Relaxed structures: Fm-3m K2SnCl6(110) on Pm-3m BaSnO3(110)

1 cell of K2SnCl6(110) on 3 of BaSnO3(110), with [1-10] along [1-11]; the film is strained by +2.2% and +2.2% in the plane and −1.0% along its normal. The learned potential PET-MAD placed the film on the substrate, for up to three pairs of terminations. DFT then relaxed up to 6 Å on each side of the interface, with the rest of the substrate held and the rest of the film rigid, and the same atoms of each slab alone.

The interface (21 Ba, 36 Cl, 12 K, 63 O and 27 Sn atoms), relaxed in r2SCAN+rVV10:
159
Lattice="4.1233 5.8312 0 -8.2465 5.8312 0 0 0 56" pbc="T T F"
O -6.184 4.471 7.343
O -2.061 4.47 7.343
O 2.063 4.471 7.343
Ba -4.122 5.684 8.351
Ba 0.001 5.684 8.351
Ba -4.122 11.515 8.351
O 0.001 2.621 8.495
O -4.122 8.452 8.495
O 0.001 8.452 8.495
Sn -2.06 2.974 8.592
Sn 2.063 2.974 8.592
Sn -2.06 8.805 8.592
O -6.185 7.136 9.79
O -2.061 7.136 9.79
O 2.062 7.136 9.79
O -2.065 4.23 10.163
O 2.058 4.23 10.163
O -2.065 10.061 10.163
O -0.001 0.017 11.422
Sn -6.185 5.826 11.426
O -4.124 5.848 11.422
Sn -2.062 5.826 11.426
O -0.001 5.848 11.422
Sn 2.061 5.826 11.426
Ba -0.002 2.889 11.473
Ba -4.126 8.72 11.473
Ba -0.003 8.72 11.473
O -2.062 1.458 12.895
O -6.185 4.373 12.895
O -2.062 4.373 12.895
O 2.062 4.373 12.895
O -6.185 7.289 12.895
O -2.062 7.289 12.895
Ba 0 0 14.353
O -4.123 2.916 14.353
Sn -2.062 2.916 14.353
O 0 2.916 14.353
Sn 2.062 2.916 14.353
Ba -4.123 5.831 14.353
Ba 0 5.831 14.353
O -4.123 8.747 14.353
Sn -2.062 8.747 14.353
O -2.062 1.458 15.811
O -6.185 4.373 15.811
O -2.062 4.373 15.811
O 2.062 4.373 15.811
O -6.185 7.289 15.811
O -2.062 7.289 15.811
O 0 0 17.268
Ba -4.123 2.916 17.268
Ba 0 2.916 17.268
Sn -6.185 5.831 17.268
O -4.123 5.831 17.268
Sn -2.062 5.831 17.268
O 0 5.831 17.268
Sn 2.062 5.831 17.268
Ba -4.123 8.747 17.268
O -2.062 1.458 18.726
O -6.185 4.373 18.726
O -2.062 4.373 18.726
O 2.062 4.373 18.726
O -6.185 7.289 18.726
O -2.062 7.289 18.726
Ba 0 0 20.184
O -4.123 2.916 20.184
Sn -2.062 2.916 20.184
O 0 2.916 20.184
Sn 2.062 2.916 20.184
Ba -4.123 5.831 20.184
Ba 0 5.831 20.184
O -4.123 8.747 20.184
Sn -2.062 8.747 20.184
O -2.062 1.458 21.642
O -6.185 4.373 21.642
O -2.062 4.373 21.642
O 2.062 4.373 21.642
O -6.185 7.289 21.642
O -2.062 7.289 21.642
Ba 0.009 2.894 23.095
Sn -6.179 5.833 23.092
Sn -2.07 5.828 23.097
Sn 2.066 5.83 23.121
O -4.118 5.851 23.075
O -0.002 5.866 23.123
Ba -4.14 8.732 23.093
Ba 0.013 8.736 23.066
O -4.124 11.647 23.1
O -2.077 4.283 24.407
O -2.01 10.117 24.408
O 2.047 4.343 24.532
O -6.192 7.196 24.639
O -2.126 7.159 24.731
O 2.118 7.178 24.701
O 0.017 2.823 25.88
O 0.016 8.48 25.916
O -4.155 8.705 25.894
Sn -2.058 8.795 25.938
Sn 2.048 2.937 26.006
Sn -2.051 2.957 25.956
Ba -0.066 5.746 26.049
Ba -4.145 5.675 26.099
Ba -4.038 11.538 26.069
O -2.117 4.423 27.238
O -2.004 10.163 27.28
O 1.895 4.496 27.391
Cl -6.046 7.246 27.937
Cl -1.332 1.324 28.395
Sn 1.845 4.934 29.326
Cl -0.27 6.253 29.305
K -2.48 3.836 29.714
Cl -4.321 9.563 29.731
K -6.871 6.147 30.41
Cl 0.607 3.296 30.651
Cl -3.465 6.472 31.418
Cl 2.387 6.086 31.505
Cl -1.199 9.383 31.473
Cl -2.255 3.636 33.096
K -4.487 9.322 33.09
Sn -4.288 4.982 33.174
K -0.285 6.491 33.161
Cl -6.314 6.387 33.361
Cl 0.919 3.555 34.908
Cl -3.256 6.39 34.871
Cl 2.932 6.387 34.907
Cl -1.142 9.384 34.87
K -2.19 3.508 36.619
Sn 1.925 4.972 36.619
K -6.332 6.438 36.62
Cl -0.072 6.398 36.618
Cl -4.323 9.381 36.621
Cl 0.92 3.553 38.33
Cl 2.929 6.39 38.331
Cl -3.253 6.388 38.367
Cl -1.142 9.386 38.367
Cl -2.261 3.55 40.081
Sn -4.26 4.972 40.079
Cl -6.256 6.398 40.078
K -0.147 6.438 40.08
K -4.251 9.339 40.079
Cl 0.919 3.555 41.827
Cl -3.256 6.39 41.79
Cl 2.932 6.387 41.827
Cl -1.142 9.384 41.79
K -2.216 3.522 43.536
Sn 1.925 4.971 43.539
K -6.312 6.424 43.532
Cl -0.068 6.398 43.504
Cl -4.327 9.379 43.502
Cl -3.265 6.353 45.233
Cl -1.129 9.417 45.23
Cl 0.933 3.581 45.289
Cl 2.921 6.362 45.287
K -0.401 6.624 46.742
K -4.002 9.155 46.734
Cl -2.278 3.542 46.934
Cl -6.24 6.396 46.925
Sn -4.261 4.97 47.041
Cl -3.21 6.439 48.643
Cl -1.193 9.335 48.642

The strained slab of Fm-3m K2SnCl6(110) alone (36 Cl, 12 K and 6 Sn atoms), relaxed in r2SCAN+rVV10:
54
Lattice="4.1233 5.8312 0 -8.2465 5.8312 0 0 0 34.56" pbc="T T F"
Cl 0.807 3.541 7.026
Cl 3.062 6.378 7.004
Sn 1.934 4.975 8.611
Cl 0.031 6.506 8.722
Cl -4.409 9.274 8.755
K -1.948 3.283 8.919
K -6.572 6.693 8.903
Cl 0.873 3.654 10.433
Cl -3.193 6.322 10.352
Cl 2.988 6.325 10.416
Cl -1.162 9.443 10.351
Cl -2.285 3.509 12.145
Sn -4.249 4.973 12.093
Cl -6.214 6.437 12.123
K -0.124 6.431 12.097
K -4.262 9.36 12.106
Cl 0.925 3.558 13.846
Cl -3.25 6.394 13.809
Cl 2.938 6.391 13.845
Cl -1.135 9.387 13.808
K -2.183 3.511 15.557
Sn 1.931 4.975 15.558
K -6.325 6.441 15.558
Cl -0.065 6.401 15.556
Cl -4.317 9.384 15.559
Cl 0.926 3.556 17.268
Cl -3.247 6.391 17.305
Cl 2.935 6.394 17.269
Cl -1.136 9.389 17.306
Cl -2.255 3.553 19.019
Sn -4.254 4.975 19.017
Cl -6.25 6.401 19.016
K -0.14 6.441 19.018
K -4.245 9.342 19.017
Cl -3.25 6.394 20.729
Cl -1.135 9.387 20.728
Cl 0.925 3.558 20.766
Cl 2.938 6.391 20.765
Cl -0.061 6.401 22.442
Cl -4.321 9.382 22.441
K -2.21 3.526 22.474
Sn 1.932 4.975 22.478
K -6.306 6.427 22.47
Cl 0.939 3.585 24.227
Cl -3.259 6.356 24.171
Cl 2.927 6.366 24.226
Cl -1.123 9.421 24.169
K -0.395 6.627 25.68
K -3.996 9.158 25.672
Cl -2.272 3.545 25.872
Cl -6.234 6.4 25.863
Sn -4.254 4.973 25.979
Cl -3.204 6.443 27.581
Cl -1.186 9.338 27.58
